Relaxed point defects in HfAuPd2 (I4/mmm)

Each is one defect in a periodic cell, named by the atoms that it adds and removes. Nearby atoms may have rearranged, and its site needn't be the most stable one. Unless it was free, the lattice is the bulk crystal's, which may come from another functional.

One Hf vacancy (Au12Hf11Pd24), relaxed in r2SCAN:
47
Lattice="-6.0595 -6.0595 -4.0381 6.0595 -6.0595 -4.0381 4.0397 -4.0397 8.0761" pbc="T T T"
Pd 0 -10.093 -6.017
Au 0.004 -12.094 -4.042
Hf 2.053 -10.059 -4.05
Au -0.001 -8.065 -4.034
Au 4.113 -8.005 -4.036
Hf -2.036 -6.06 -4.037
Pd 2.03 -12.119 -2.018
Pd 0.002 -10.094 -2.016
Pd 4.047 -10.088 -2.025
Pd -2.03 -8.079 -2.018
Pd 2.028 -8.073 -2.019
Pd 6.063 -8.061 -1.975
Pd -0.002 -6.057 -2.016
Pd -4.045 -6.05 -1.976
Pd 4.049 -6.047 -1.977
Pd -2.025 -4.036 -2.023
Pd 2.025 -4.037 -2.022
Au 2.089 -14.207 -0.004
Hf 0.034 -12.151 0.006
Hf 4.037 -12.135 0
Au 2.033 -10.1 0.001
Au 6.05 -10.111 0
Hf -0.012 -8.097 0.015
Hf 4.052 -8.062 -0.015
Au 2.007 -6.059 -0.001
Au -2.011 -6.047 0
Hf 0.002 -4.024 0
Hf 4.006 -4.008 -0.006
Au 1.95 -1.952 0.004
Pd 2.015 -12.122 2.022
Pd 6.064 -12.123 2.023
Pd -0.009 -10.112 1.977
Pd 4.042 -10.102 2.016
Pd 8.085 -10.109 1.976
Pd -2.023 -8.098 1.975
Pd 2.011 -8.085 2.019
Pd 6.07 -8.079 2.018
Pd -0.008 -6.071 2.025
Pd 4.037 -6.065 2.016
Pd 2.01 -4.04 2.018
Hf 6.076 -10.098 4.037
Au -0.074 -8.153 4.036
Au 4.041 -8.093 4.034
Hf 1.987 -6.1 4.05
Au 4.035 -4.065 4.042
Hf 2.02 -2.02 4.038
Pd 4.039 -6.065 6.017

One Pd vacancy (Au12Hf12Pd23), relaxed in r2SCAN:
47
Lattice="-6.0595 -6.0595 -4.0381 6.0595 -6.0595 -4.0381 4.0397 -4.0397 8.0761" pbc="T T T"
Hf -0.001 -12.114 -8.046
Au 0.002 -12.079 -4.079
Hf -2.014 -10.098 -4.071
Hf 2.017 -10.101 -4.064
Au 0.001 -8.12 -4.083
Au 4.041 -8.084 -4.034
Hf -2.019 -6.06 -4.038
Pd 2.015 -12.124 -2.019
Pd 0.001 -10.102 -2.048
Pd 4.031 -10.108 -2.018
Pd -2.006 -8.088 -2.033
Pd 2.007 -8.087 -2.03
Pd 6.059 -8.068 -2.006
Pd -4.047 -6.052 -2.018
Pd 0 -6.053 -2.023
Pd 4.047 -6.052 -2.018
Pd -2.033 -4.041 -2.028
Pd 2.033 -4.039 -2.031
Au 2.06 -14.137 0.041
Hf 0.002 -12.117 0
Hf 4.038 -12.121 0.029
Au -2.018 -10.098 0.001
Au 2.015 -10.095 0
Au 6.062 -10.098 -0.001
Hf -4.038 -8.079 0.001
Hf -0.004 -8.082 -0.001
Hf 4.042 -8.077 0
Au -2.018 -6.065 0
Au 2.016 -6.061 -0.001
Hf -0.002 -4.042 0.004
Au 2.018 -2.021 0
Pd 2.027 -12.125 2.017
Pd 6.053 -12.127 2.017
Pd -0.009 -10.086 2.035
Pd 4.039 -10.114 2.027
Pd 8.089 -10.09 2.033
Pd -2.021 -8.074 2.048
Pd 2.023 -8.079 2.023
Pd 6.058 -8.082 2.018
Pd -0.003 -6.067 2.033
Pd 4.047 -6.054 2.005
Pd 2.028 -4.037 2.007
Hf 6.059 -10.1 4.036
Au 4.041 -8.073 4.036
Hf 2.02 -6.06 4.038
Au -0.042 -8.079 4.084
Pd 4.04 -6.053 6.069

One Au vacancy (Au11Hf12Pd24), relaxed in r2SCAN:
47
Lattice="-6.0595 -6.0595 -4.0381 6.0595 -6.0595 -4.0381 4.0397 -4.0397 8.0761" pbc="T T T"
Pd 0 -10.14 -6.031
Hf 1.955 -10.164 -4.035
Au -4.017 -8.101 -4.048
Au 0.002 -8.089 -4.035
Au 4.016 -8.103 -4.041
Hf -2.019 -6.061 -4.036
Hf 2.021 -6.063 -4.038
Hf 6.058 -6.074 -4.028
Pd 1.984 -12.113 -2.041
Pd 0 -10.128 -2.039
Pd 4.038 -10.1 -2.018
Pd -2.021 -8.081 -2.019
Pd 2.021 -8.079 -2.02
Pd 6.06 -8.051 -1.999
Pd -4.076 -6.066 -1.996
Pd 0.001 -6.058 -2.011
Pd 4.075 -6.066 -1.997
Pd 2.031 -4.05 -2.023
Pd -2.03 -4.05 -2.021
Hf 0.002 -12.104 -0.01
Hf 4.039 -12.116 0
Au 2.043 -10.076 0.003
Au 6.058 -10.09 -0.003
Hf -0.001 -8.08 -0.006
Hf 4.104 -8.014 -0.003
Hf 8.016 -8.016 -0.001
Au -2.032 -6.06 -0.002
Au 2.032 -6.06 0.002
Hf 4.103 -4.103 0.001
Hf 0.001 -4.039 0.006
Pd 2.036 -12.121 2.012
Pd 6.049 -12.129 2.008
Pd 0.005 -10.097 2.016
Pd 4.05 -10.089 2.03
Pd 8.063 -10.098 2.026
Pd -2.031 -8.069 2.023
Pd 2.03 -8.069 2.021
Pd 6.059 -8.038 1.992
Pd -0.001 -6.061 2.011
Pd 4.076 -6.053 1.996
Pd 2.021 -4.038 2.019
Au -0.004 -8.084 4.034
Au 4.044 -8.075 4.042
Au 8.079 -8.079 4.038
Hf 2.019 -6.058 4.036
Au 4.017 -4.018 4.048
Pd 4.035 -6.061 6.06
